Relaxed crystal structures

LuFe2O4 (Pm), relaxed in r2SCAN+U:
{"group": "Pm", "cell": {"a": 5.82, "b": 3.249, "c": 8.389, "beta": 100.3}, "sites": [["Lu", "1a", 0, 0, 0], ["Lu", "1b", 0.4623, 0.5, 0.8685], ["Fe", "1a", 0.123, 0, 0.5659], ["Fe", "1a", 0.6607, 0, 0.5723], ["Fe", "1b", 0.3322, 0.5, 0.3062], ["Fe", "1b", 0.7997, 0.5, 0.293], ["O", "1a", 0.0861, 0, 0.313], ["O", "1a", 0.2049, 0, 0.8014], ["O", "1a", 0.5611, 0, 0.3299], ["O", "1a", 0.6895, 0, 0.7999], ["O", "1b", 0.2609, 0.5, 0.0732], ["O", "1b", 0.3939, 0.5, 0.5582], ["O", "1b", 0.7742, 0.5, 0.0631], ["O", "1b", 0.8711, 0.5, 0.539]]}
